Relaxed structures from a DFT study of Ag on W's site at the 1/2⟨111⟩ screw dislocation in W (Im-3m)

They can include metastable forms and reference structures, such as a clean host or a free molecule. Learned potentials proposed many of the starting structures, and made any amorphous part.

The defect in the dipole's cell (AgW692), relaxed in PBEsol with the first 510 atoms held:
693
Lattice="27.0911 -24.573 1.3645 27.0911 24.573 -1.3645 0 0 8.1959" pbc="T T T"
W 27.739 21.22 -1.048
W 14.846 12.286 -0.56
W 38.057 12.286 -0.622
W 18.725 10.058 -0.394
W 34.188 10.056 -0.444
W 18.725 14.513 -0.394
W 34.188 14.516 -0.444
W 18.73 5.598 -0.292
W 22.596 7.825 -0.271
W 30.321 7.82 -0.297
W 26.46 10.053 -0.285
W 22.595 12.285 -0.315
W 30.324 12.285 -0.341
W 26.46 14.517 -0.285
W 22.596 16.746 -0.27
W 30.321 16.75 -0.297
W 30.312 3.35 -0.165
W 26.457 5.587 -0.202
W 26.457 18.983 -0.201
W 30.312 21.222 -0.164
W 18.73 1.13 -0.056
W 9.648 3.382 -0.082
W 22.593 3.359 -0.137
W 44.512 5.593 -0.102
W 26.447 1.117 -0.048
W 26.448 23.455 -0.047
W 40.648 3.377 0.072
W 9.663 7.834 0.073
W 34.16 -3.37 0.227
W 14.889 -1.138 0.218
W 38.027 -1.144 0.23
W 40.638 7.83 0.151
W 47.11 -3.366 0.29
W 13.558 5.616 0.33
W 13.552 10.061 0.293
W 4.501 -1.111 0.377
W 43.255 -1.134 0.372
W 50.966 -1.122 0.412
W 36.764 5.599 0.416
W 36.767 10.057 0.356
W 36.767 14.515 0.355
W 14.84 -5.6 0.491
W 8.349 1.134 0.536
W 47.103 1.11 0.531
W 17.436 7.83 0.506
W 32.897 7.823 0.546
W 17.432 12.285 0.46
W 32.9 12.285 0.502
W 32.897 16.749 0.546
W 38.052 -10.062 0.614
W 38.046 -5.617 0.577
W 4.494 3.365 0.618
W 21.306 10.056 0.584
W 29.036 10.053 0.603
W 25.172 12.285 0.616
W 21.306 14.514 0.584
W 29.035 14.518 0.603
W 13.577 1.143 0.677
W 36.715 1.137 0.689
W 17.444 3.369 0.681
W 32.885 3.353 0.693
W 21.307 5.595 0.679
W 29.031 5.586 0.688
W 25.172 7.822 0.658
W 25.172 16.748 0.659
W 21.307 18.976 0.68
W 29.031 18.985 0.689
W 10.966 -7.831 0.756
W 41.941 -7.835 0.835
W 10.956 -3.378 0.835
W 25.167 3.355 0.781
W 43.236 3.365 0.773
W 25.166 21.217 0.783
W 21.302 1.125 0.865
W 29.02 1.113 0.852
W 8.365 5.604 0.854
W 43.219 7.826 0.924
W 7.092 -5.594 1.009
W 41.956 -3.383 0.989
W 17.446 -1.116 1.026
W 32.874 -1.131 0.963
W 45.821 -5.601 1.074
W 39.346 1.143 1.141
W 12.257 3.415 1.137
W 39.347 5.603 1.138
W 12.257 7.837 1.137
W 39.348 10.059 1.138
W 32.874 -18.973 1.198
W 49.684 -3.36 1.23
W 7.067 -1.116 1.246
W 36.739 -3.383 1.285
W 45.821 -1.131 1.311
W 16.141 10.059 1.327
W 35.477 12.286 1.317
W 16.141 14.512 1.328
W 36.754 -7.834 1.438
W 13.556 -3.378 1.437
W 3.211 1.126 1.408
W 49.675 1.114 1.422
W 16.149 5.603 1.419
W 35.477 7.826 1.351
W 35.476 16.746 1.351
W 13.547 -12.287 1.528
W 36.758 -12.287 1.467
W 13.547 -7.831 1.515
W 35.459 3.365 1.501
W 20.017 7.828 1.501
W 23.884 10.054 1.53
W 31.611 10.053 1.461
W 20.015 12.285 1.454
W 27.748 12.285 1.518
W 23.884 14.516 1.531
W 31.611 14.518 1.461
W 20.017 16.743 1.502
W 10.935 1.141 1.594
W 41.98 1.137 1.584
W 7.069 3.37 1.591
W 45.81 3.354 1.582
W 23.882 5.591 1.617
W 31.605 5.588 1.551
W 27.747 7.82 1.56
W 27.747 16.75 1.561
W 23.882 18.98 1.618
W 31.605 18.983 1.552
W 40.643 -10.062 1.658
W 40.648 -5.617 1.696
W 16.163 1.133 1.737
W 31.592 1.111 1.744
W 20.019 3.365 1.655
W 27.739 3.351 1.683
W 27.739 21.22 1.684
W 9.673 -5.6 1.781
W 23.876 1.121 1.778
W 27.728 -23.452 1.859
W 44.527 -7.831 1.871
W 35.441 -1.134 1.903
W 10.956 5.617 1.943
W 41.931 5.599 1.859
W 41.928 10.058 1.919
W 23.865 -21.221 1.955
W 44.535 -3.37 2.048
W 40.669 -1.142 2.046
W 5.793 -3.355 2.058
W 16.145 -3.365 2.138
W 9.624 -1.138 2.056
W 38.057 7.83 2.124
W 38.057 12.286 2.11
W 35.455 -5.603 2.22
W 1.929 -1.114 2.218
W 48.393 -1.127 2.232
W 38.048 3.378 2.202
W 14.85 7.834 2.201
W 14.846 12.286 2.172
W 35.463 -14.513 2.311
W 5.783 1.13 2.329
W 52.247 1.117 2.321
W 18.725 10.058 2.338
W 34.188 10.056 2.288
W 18.725 14.513 2.338
W 34.188 14.516 2.288
W 44.537 1.116 2.394
W 14.865 3.382 2.354
W 48.383 3.351 2.439
W 18.73 5.598 2.44
W 34.182 5.592 2.377
W 30.321 7.82 2.435
W 26.46 10.053 2.447
W 22.595 12.285 2.417
W 30.324 12.285 2.391
W 26.46 14.517 2.447
W 30.321 16.75 2.435
W 39.348 -12.287 2.501
W 12.256 -10.059 2.502
W 39.347 -7.838 2.502
W 12.257 -5.603 2.502
W 39.347 -3.416 2.502
W 12.258 -1.144 2.499
W 26.457 5.587 2.53
W 22.596 7.825 2.461
W 22.596 16.746 2.462
W 26.457 18.983 2.531
W 34.158 1.115 2.613
W 9.648 3.382 2.65
W 22.593 3.359 2.595
W 30.312 3.35 2.567
W 44.512 5.593 2.63
W 30.312 21.222 2.568
W 18.73 1.13 2.676
W 26.447 1.117 2.684
W 26.448 23.455 2.685
W 43.239 -5.604 2.786
W 40.648 3.377 2.804
W 9.663 7.834 2.805
W 26.437 -21.217 2.856
W 8.368 -3.366 2.867
W 40.638 7.83 2.883
W 34.16 -3.37 2.959
W 47.11 -3.366 3.022
W 14.889 -1.138 2.95
W 38.027 -1.144 2.962
W 13.552 10.061 3.025
W 34.168 -16.743 3.132
W 4.501 -1.111 3.109
W 43.255 -1.134 3.104
W 50.966 -1.122 3.144
W 13.558 5.616 3.062
W 36.764 5.599 3.148
W 36.767 10.057 3.088
W 36.767 14.515 3.087
W 14.84 -5.6 3.223
W 17.436 7.83 3.238
W 17.432 12.285 3.192
W 32.9 12.285 3.234
W 38.052 -14.512 3.345
W 38.052 -10.062 3.346
W 38.046 -5.617 3.309
W 8.349 1.134 3.268
W 47.103 1.11 3.263
W 32.897 7.823 3.278
W 21.306 10.056 3.316
W 29.036 10.053 3.335
W 25.172 12.285 3.348
W 21.306 14.514 3.316
W 29.035 14.518 3.335
W 32.897 16.749 3.278
W 13.577 1.143 3.409
W 36.715 1.138 3.421
W 4.494 3.365 3.35
W 17.444 3.369 3.413
W 32.885 3.353 3.425
W 21.307 5.595 3.411
W 29.031 5.586 3.42
W 25.172 7.822 3.39
W 25.172 16.748 3.391
W 21.307 18.976 3.412
W 29.031 18.985 3.421
W 10.966 -7.831 3.488
W 25.167 3.355 3.513
W 43.236 3.365 3.505
W 25.166 21.217 3.515
W 41.941 -7.835 3.567
W 10.956 -3.378 3.567
W 21.302 1.125 3.597
W 29.02 1.113 3.584
W 8.365 5.604 3.586
W 7.092 -5.594 3.741
W 41.956 -3.383 3.721
W 32.874 -1.131 3.695
W 43.219 7.826 3.656
W 29.011 -21.213 3.774
W 45.821 -5.601 3.806
W 17.446 -1.116 3.758
W 32.874 -18.973 3.93
W 39.346 1.143 3.873
W 12.257 3.415 3.869
W 39.347 5.603 3.87
W 12.257 7.837 3.869
W 39.348 10.059 3.87
W 36.739 -3.383 4.017
W 49.684 -3.36 3.962
W 7.067 -1.116 3.978
W 45.821 -1.131 4.042
W 35.477 12.286 4.049
W 3.211 1.126 4.14
W 35.477 7.826 4.083
W 16.141 10.059 4.059
W 16.141 14.512 4.06
W 35.476 16.746 4.083
W 36.758 -12.287 4.199
W 13.547 -7.831 4.247
W 36.754 -7.834 4.17
W 13.556 -3.378 4.169
W 49.675 1.114 4.154
W 35.459 3.365 4.233
W 16.149 5.603 4.151
W 20.017 7.828 4.233
W 31.611 10.053 4.193
W 20.015 12.285 4.186
W 31.611 14.518 4.193
W 20.017 16.743 4.234
W 13.547 -12.287 4.26
W 10.935 1.141 4.326
W 41.98 1.137 4.316
W 7.069 3.37 4.323
W 45.811 3.354 4.314
W 23.882 5.591 4.349
W 31.605 5.588 4.283
W 27.747 7.82 4.292
W 23.884 10.054 4.262
W 27.748 12.285 4.25
W 23.884 14.516 4.263
W 27.747 16.75 4.293
W 31.605 18.983 4.283
W 40.643 -10.062 4.39
W 40.648 -5.617 4.428
W 20.019 3.365 4.387
W 27.739 3.351 4.415
W 23.882 18.98 4.35
W 27.739 21.22 4.416
W 9.673 -5.6 4.513
W 16.163 1.133 4.469
W 23.876 1.121 4.51
W 31.592 1.111 4.475
W 27.728 -23.452 4.591
W 44.527 -7.831 4.603
W 35.441 -1.134 4.635
W 41.931 5.599 4.591
W 23.865 -21.221 4.687
W 10.956 5.617 4.675
W 41.928 10.058 4.651
W 5.793 -3.355 4.79
W 44.535 -3.37 4.78
W 9.624 -1.138 4.788
W 40.669 -1.142 4.778
W 38.057 12.286 4.842
W 16.145 -3.365 4.87
W 38.048 3.378 4.934
W 14.85 7.834 4.933
W 38.057 7.83 4.856
W 14.846 12.286 4.904
W 35.463 -14.513 5.043
W 35.455 -5.603 4.952
W 1.929 -1.114 4.95
W 48.393 -1.127 4.964
W 34.188 10.056 5.02
W 34.188 14.516 5.02
W 5.783 1.13 5.061
W 44.537 1.116 5.126
W 52.247 1.117 5.053
W 14.865 3.382 5.086
W 34.182 5.592 5.109
W 18.725 10.058 5.07
W 22.595 12.285 5.149
W 30.324 12.285 5.123
W 18.725 14.513 5.07
W 39.348 -12.287 5.233
W 12.256 -10.059 5.234
W 39.347 -7.838 5.234
W 12.257 -5.603 5.234
W 39.347 -3.416 5.234
W 12.258 -1.144 5.231
W 48.383 3.351 5.171
W 18.73 5.598 5.172
W 22.596 7.825 5.193
W 30.321 7.82 5.167
W 26.46 10.053 5.179
W 26.46 14.517 5.179
W 22.596 16.746 5.194
W 30.321 16.75 5.167
W 34.158 1.115 5.345
W 22.593 3.359 5.327
W 30.312 3.35 5.299
W 26.457 5.587 5.262
W 26.457 18.983 5.263
W 30.312 21.222 5.3
W 18.73 1.13 5.408
W 26.447 1.117 5.416
W 9.648 3.382 5.382
W 44.512 5.593 5.362
W 26.448 23.455 5.417
W 43.239 -5.604 5.518
W 40.648 3.377 5.536
W 9.663 7.834 5.537
W 26.437 -21.217 5.588
W 8.368 -3.366 5.599
W 40.638 7.83 5.615
W 34.16 -3.37 5.691
W 14.889 -1.138 5.682
W 38.027 -1.144 5.694
W 47.11 -3.366 5.754
W 4.501 -1.111 5.841
W 43.255 -1.134 5.836
W 13.558 5.616 5.794
W 13.552 10.061 5.757
W 36.767 10.057 5.819
W 36.767 14.515 5.819
W 34.168 -16.743 5.864
W 50.966 -1.122 5.876
W 36.764 5.599 5.88
W 17.432 12.285 5.924
W 14.84 -5.6 5.955
W 38.046 -5.617 6.041
W 8.349 1.134 6
W 47.103 1.11 5.995
W 17.436 7.83 5.97
W 32.897 7.823 6.01
W 21.306 10.056 6.048
W 32.9 12.285 5.966
W 21.306 14.514 6.048
W 32.897 16.749 6.01
W 38.052 -14.512 6.077
W 38.052 -10.062 6.078
W 13.577 1.143 6.141
W 4.494 3.365 6.082
W 17.444 3.369 6.145
W 21.307 5.595 6.143
W 25.172 7.822 6.122
W 29.036 10.053 6.067
W 25.172 12.285 6.08
W 29.035 14.518 6.067
W 25.172 16.748 6.123
W 21.307 18.976 6.144
W 10.966 -7.831 6.22
W 36.715 1.138 6.153
W 25.167 3.355 6.245
W 32.885 3.353 6.157
W 43.236 3.365 6.237
W 29.031 5.586 6.152
W 29.031 18.985 6.153
W 25.166 21.217 6.247
W 41.941 -7.835 6.299
W 10.956 -3.378 6.299
W 21.302 1.125 6.329
W 29.02 1.113 6.316
W 8.365 5.604 6.318
W 32.874 -1.131 6.427
W 43.219 7.826 6.388
W 29.011 -21.213 6.506
W 7.092 -5.594 6.473
W 45.821 -5.601 6.538
W 41.956 -3.383 6.453
W 17.446 -1.116 6.49
W 39.346 1.143 6.604
W 12.257 3.415 6.601
W 39.347 5.603 6.602
W 12.257 7.837 6.601
W 39.348 10.059 6.602
W 32.874 -18.973 6.662
W 36.739 -3.383 6.749
W 49.684 -3.36 6.693
W 7.067 -1.116 6.71
W 45.821 -1.131 6.774
W 35.477 7.826 6.815
W 16.141 10.059 6.791
W 35.477 12.286 6.781
W 16.141 14.512 6.792
W 35.476 16.746 6.815
W 36.758 -12.287 6.931
W 36.754 -7.834 6.902
W 13.556 -3.378 6.901
W 3.211 1.126 6.872
W 49.675 1.114 6.886
W 16.149 5.603 6.883
W 31.611 10.053 6.925
W 20.015 12.285 6.918
W 31.611 14.518 6.926
W 13.547 -12.287 6.992
W 13.547 -7.831 6.979
W 41.98 1.137 7.048
W 35.459 3.365 6.965
W 45.81 3.354 7.046
W 31.605 5.588 7.015
W 20.017 7.828 6.965
W 27.747 7.82 7.024
W 23.884 10.054 6.994
W 27.748 12.285 6.982
W 23.884 14.516 6.995
W 20.017 16.743 6.966
W 27.747 16.75 7.025
W 31.605 18.983 7.016
W 40.643 -10.062 7.122
W 10.935 1.141 7.058
W 7.069 3.37 7.055
W 20.019 3.365 7.119
W 27.739 3.351 7.147
W 23.882 5.591 7.081
W 23.882 18.98 7.082
W 9.673 -5.6 7.245
W 40.648 -5.617 7.16
W 16.163 1.133 7.201
W 23.876 1.121 7.242
W 31.592 1.111 7.208
W 27.728 -23.452 7.323
W 44.527 -7.831 7.335
W 41.931 5.599 7.323
W 23.865 -21.221 7.419
W 35.441 -1.134 7.367
W 10.956 5.617 7.407
W 41.928 10.058 7.383
W 5.793 -3.355 7.522
W 44.535 -3.37 7.512
W 9.624 -1.138 7.52
W 40.669 -1.142 7.51
W 16.145 -3.365 7.602
W 38.057 7.83 7.588
W 35.455 -5.603 7.684
W 1.929 -1.114 7.682
W 48.393 -1.127 7.696
W 38.048 3.378 7.666
W 14.85 7.834 7.665
W 35.463 -14.513 7.775
W 5.783 1.13 7.793
W 52.247 1.117 7.785
W 14.865 3.382 7.819
W 34.182 5.592 7.841
W 44.537 1.116 7.858
W 48.383 3.351 7.903
W 39.348 -12.287 7.966
W 12.256 -10.059 7.966
W 39.347 -7.838 7.966
W 12.257 -5.603 7.966
W 39.347 -3.416 7.966
W 12.258 -1.144 7.963
W 34.158 1.115 8.077
W 43.239 -5.604 8.25
W 26.437 -21.217 8.32
W 8.368 -3.366 8.331
W 34.168 -16.743 8.596
W 38.052 -14.512 8.809
W 29.011 -21.213 9.238
W 18.719 -3.354 0.214
W 47.09 5.589 0.723
W 29.011 -3.359 1.042
W 25.157 -1.118 0.954
W 25.147 -18.984 1.108
W 25.146 -5.585 1.104
W 21.292 -3.35 1.072
W 21.283 -16.752 1.206
W 29.009 -16.748 1.177
W 25.144 -14.521 1.192
W 29.015 -12.289 1.224
Ag 25.157 -10.054 1.191
W 21.277 -7.818 1.204
W 29.011 -7.825 1.176
W 32.874 -5.599 1.199
W 32.879 -14.514 1.301
W 21.277 -12.287 1.25
W 17.415 -10.056 1.349
W 32.881 -10.059 1.302
W 17.421 -5.592 1.262
W 17.416 -14.517 1.351
W 20.012 -1.111 1.895
W 27.728 -1.122 1.86
W 27.721 -18.981 2.021
W 27.723 -5.59 2.023
W 23.865 -3.352 1.954
W 31.585 -3.366 1.983
W 23.858 -16.75 2.079
W 31.587 -16.744 2.137
W 27.723 -14.521 2.113
W 23.835 -12.32 2.135
W 27.764 -10.059 2.121
W 23.832 -7.786 2.085
W 31.587 -7.829 2.137
W 19.999 -5.588 2.086
W 19.993 -14.517 2.178
W 31.59 -12.286 2.185
W 19.989 -10.054 2.183
W 16.127 -12.287 2.322
W 35.464 -10.06 2.311
W 16.128 -7.826 2.288
W 22.584 -1.112 2.786
W 30.302 -1.127 2.774
W 18.718 -3.353 2.946
W 26.438 -3.357 2.856
W 22.573 -18.987 2.951
W 30.297 -18.976 2.96
W 26.433 -16.749 2.981
W 22.564 -14.525 3.039
W 26.422 -12.269 3.011
W 22.589 -10.053 3.024
W 26.417 -7.848 2.96
W 22.568 -5.579 2.95
W 30.296 -5.596 2.959
W 18.706 -16.751 3.094
W 30.298 -14.516 3.056
W 18.704 -12.285 3.139
W 30.308 -10.057 3.058
W 18.706 -7.824 3.094
W 34.17 -7.83 3.134
W 34.174 -12.287 3.179
W 14.838 -10.058 3.284
W 47.091 5.59 3.455
W 25.157 -1.119 3.686
W 25.147 -18.983 3.84
W 25.149 -5.586 3.839
W 29.011 -3.359 3.775
W 21.291 -3.349 3.804
W 21.282 -16.752 3.938
W 29.01 -16.749 3.909
W 25.146 -14.521 3.928
W 21.278 -7.821 3.939
W 29.01 -7.823 3.911
W 32.873 -5.6 3.931
W 32.879 -14.514 4.033
W 21.276 -12.286 3.985
W 29.013 -12.29 3.959
W 25.143 -10.058 3.962
W 32.88 -10.058 4.035
W 17.422 -5.593 3.994
W 17.417 -14.516 4.083
W 17.415 -10.056 4.082
W 20.012 -1.112 4.627
W 27.728 -1.122 4.592
W 27.717 -5.6 4.747
W 23.864 -3.351 4.685
W 31.585 -3.366 4.715
W 27.721 -18.981 4.753
W 23.856 -16.752 4.811
W 27.717 -14.511 4.838
W 27.725 -10.056 4.839
W 23.854 -7.818 4.806
W 19.998 -5.586 4.818
W 31.588 -16.744 4.869
W 19.993 -14.52 4.91
W 23.853 -12.29 4.854
W 31.592 -12.286 4.917
W 20 -10.054 4.907
W 31.589 -7.829 4.869
W 35.463 -10.06 5.043
W 16.127 -7.826 5.02
W 16.127 -12.287 5.054
W 22.585 -1.113 5.518
W 30.302 -1.127 5.506
W 26.439 -3.355 5.588
W 22.574 -18.986 5.683
W 30.297 -18.976 5.692
W 26.434 -16.75 5.713
W 26.435 -7.818 5.708
W 22.577 -5.593 5.683
W 30.297 -5.594 5.691
W 18.719 -3.354 5.678
W 18.707 -16.749 5.826
W 22.573 -14.511 5.773
W 30.299 -14.518 5.788
W 26.435 -12.291 5.757
W 22.564 -10.053 5.771
W 30.29 -10.057 5.79
W 18.705 -7.824 5.826
W 18.703 -12.286 5.871
W 34.172 -12.287 5.911
W 34.168 -7.83 5.865
W 14.837 -10.058 6.016
W 47.091 5.59 6.187
W 25.157 -1.119 6.419
W 29.011 -3.359 6.505
W 21.291 -3.35 6.535
W 25.147 -18.983 6.573
W 29.01 -16.749 6.64
W 25.145 -10.051 6.617
W 29.012 -7.826 6.637
W 25.145 -5.584 6.565
W 21.283 -16.752 6.669
W 25.142 -14.521 6.654
W 21.279 -12.289 6.711
W 29.014 -12.287 6.684
W 21.28 -7.817 6.664
W 17.422 -5.593 6.726
W 32.873 -5.599 6.663
W 17.417 -14.516 6.815
W 32.879 -14.514 6.765
W 17.414 -10.057 6.814
W 32.881 -10.059 6.765
W 27.729 -1.12 7.324
W 23.865 -3.352 7.417
W 31.586 -3.364 7.447
W 20.012 -1.112 7.359
W 27.722 -18.982 7.485
W 23.857 -16.751 7.543
W 19.999 -5.588 7.55
W 27.726 -5.584 7.48
W 31.588 -16.746 7.601
W 19.994 -14.518 7.642
W 27.725 -14.526 7.571
W 23.869 -12.262 7.602
W 31.59 -12.286 7.649
W 19.985 -10.054 7.641
W 27.696 -10.056 7.587
W 23.866 -7.838 7.552
W 31.587 -7.829 7.601
W 16.126 -12.287 7.786
W 35.463 -10.06 7.775
W 16.126 -7.826 7.752
W 30.302 -1.126 8.238
W 26.437 -3.356 8.32
W 22.585 -1.114 8.25
W 22.573 -18.986 8.415
W 30.297 -18.977 8.424
W 26.432 -16.749 8.445
W 26.451 -7.785 8.426
W 22.571 -5.583 8.408
W 30.296 -5.597 8.423
W 22.568 -14.521 8.497
W 30.298 -14.516 8.519
W 26.455 -12.324 8.476
W 22.528 -10.05 8.492
W 30.303 -10.057 8.515
W 18.707 -16.749 8.558
W 18.705 -12.286 8.602
W 34.172 -12.287 8.643
W 18.707 -7.823 8.557
W 34.168 -7.83 8.597
W 14.837 -10.058 8.748
